Relaxed structures: SrCuGe

One point defect at a time was put into SrCuGe: Cu vacancy; He interstitial. The perfect cell has 24 atoms. Its lattice was held, and the atoms relaxed.

SrCuGe (P-6m2), relaxed in WC (GPAW):
{"group": "P-6m2", "cell": {"a": 4.164, "c": 4.575}, "sites": [["Cu", "1f", "2/3", "1/3", 0.5], ["Ge", "1d", "1/3", "2/3", 0.5], ["Sr", "1a", 0, 0, 0]]}

SrCuGe (P-6m2), relaxed in r2SCAN+D3(BJ)-ATM+SOC (our DFT code):
{"group": "P-6m2", "cell": {"a": 4.155, "c": 4.615}, "sites": [["Cu", "1d", "1/3", "2/3", 0.5], ["Ge", "1f", "2/3", "1/3", 0.5], ["Sr", "1a", 0, 0, 0]]}

A neutral Cu vacancy in SrCuGe (P-6m2), 24-atom cell, relaxed in r2SCAN (our DFT code):
{"group": "P-6m2", "cell": {"a": 8.334, "c": 9.323}, "sites": [["Cu", "1b", 0, 0, 0.5], ["Cu", "3j", 0.5027, 0.0053, 0], ["Cu", "3k", 0.5007, 0.0013, 0.5], ["Ge", "1e", "2/3", "1/3", 0], ["Ge", "1f", "2/3", "1/3", 0.5], ["Ge", "3j", 0.1821, 0.3642, 0], ["Ge", "3k", 0.165, 0.33, 0.5], ["Sr", "2h", "1/3", "2/3", 0.2621], ["Sr", "6n", 0.333, 0.1665, 0.2463]]}

A neutral Cu vacancy in SrCuGe (P-6m2), 24-atom cell, relaxed in PBEsol (VASP):
{"group": "P-6m2", "cell": {"a": 8.3, "c": 9.169}, "sites": [["Cu", "1b", 0, 0, 0.5], ["Cu", "3j", 0.5016, 0.0032, 0], ["Cu", "3k", 0.5005, 0.0009, 0.5], ["Ge", "1e", "2/3", "1/3", 0], ["Ge", "1f", "2/3", "1/3", 0.5], ["Ge", "3j", 0.1756, 0.3512, 0], ["Ge", "3k", 0.1655, 0.331, 0.5], ["Sr", "2h", "1/3", "2/3", 0.2574], ["Sr", "6n", 0.3313, 0.1656, 0.2453]]}

A neutral Cu vacancy in SrCuGe (P-6m2), 24-atom cell, relaxed in r2SCAN+D3(BJ)-ATM+SOC (our DFT code):
{"group": "P-6m2", "cell": {"a": 8.311, "c": 9.23}, "sites": [["Cu", "1b", 0, 0, 0.5], ["Cu", "3j", 0.5027, 0.0053, 0], ["Cu", "3k", 0.5007, 0.0014, 0.5], ["Ge", "1e", "2/3", "1/3", 0], ["Ge", "1f", "2/3", "1/3", 0.5], ["Ge", "3j", 0.1816, 0.3631, 0], ["Ge", "3k", 0.1651, 0.3302, 0.5], ["Sr", "2h", "1/3", "2/3", 0.262], ["Sr", "6n", 0.3322, 0.1661, 0.2463]]}

A neutral He interstitial in SrCuGe (P-6m2), 24-atom cell, relaxed in r2SCAN (our DFT code):
{"group": "P-6m2", "cell": {"a": 8.334, "c": 9.323}, "sites": [["Cu", "2h", "1/3", "2/3", 0.2664], ["Cu", "6n", 0.3336, 0.1668, 0.2507], ["Ge", "2g", 0, 0, 0.2494], ["Ge", "6n", 0.5001, 0.0003, 0.2506], ["He", "1c", "1/3", "2/3", 0], ["Sr", "1e", "2/3", "1/3", 0], ["Sr", "1f", "2/3", "1/3", 0.5], ["Sr", "3j", 0.1633, 0.3266, 0], ["Sr", "3k", 0.1658, 0.3317, 0.5]]}

A neutral He interstitial in SrCuGe (P-6m2), 24-atom cell, relaxed in PBEsol (VASP):
{"group": "P-6m2", "cell": {"a": 8.3, "c": 9.169}, "sites": [["Cu", "2h", "1/3", "2/3", 0.2675], ["Cu", "6n", 0.3337, 0.1668, 0.2505], ["Ge", "2g", 0, 0, 0.2493], ["Ge", "6n", 0.5, 0.0001, 0.2506], ["He", "1c", "1/3", "2/3", 0], ["Sr", "1e", "2/3", "1/3", 0], ["Sr", "1f", "2/3", "1/3", 0.5], ["Sr", "3j", 0.1633, 0.3265, 0], ["Sr", "3k", 0.1657, 0.3314, 0.5]]}

A neutral He interstitial in SrCuGe (P-6m2), 24-atom cell, relaxed in WC (GPAW):
{"group": "P-6m2", "cell": {"a": 8.328, "c": 9.15}, "sites": [["Cu", "2h", "1/3", "2/3", 0.2684], ["Cu", "6n", 0.3337, 0.1669, 0.2505], ["Ge", "2g", 0, 0, 0.2493], ["Ge", "6n", 0.5, 0, 0.2506], ["He", "1c", "1/3", "2/3", 0], ["Sr", "1e", "2/3", "1/3", 0], ["Sr", "1f", "2/3", "1/3", 0.5], ["Sr", "3j", 0.1632, 0.3265, 0], ["Sr", "3k", 0.1656, 0.3313, 0.5]]}

A neutral He interstitial in SrCuGe (P-6m2), 24-atom cell, relaxed in r2SCAN+D3(BJ)-ATM+SOC (our DFT code):
{"group": "P-6m2", "cell": {"a": 8.311, "c": 9.23}, "sites": [["Cu", "2h", "1/3", "2/3", 0.2665], ["Cu", "6n", 0.3337, 0.1668, 0.2507], ["Ge", "2g", 0, 0, 0.2496], ["Ge", "6n", 0.5001, 0.0002, 0.2505], ["He", "1c", "1/3", "2/3", 0], ["Sr", "1e", "2/3", "1/3", 0], ["Sr", "1f", "2/3", "1/3", 0.5], ["Sr", "3j", 0.1634, 0.3268, 0], ["Sr", "3k", 0.1658, 0.3316, 0.5]]}
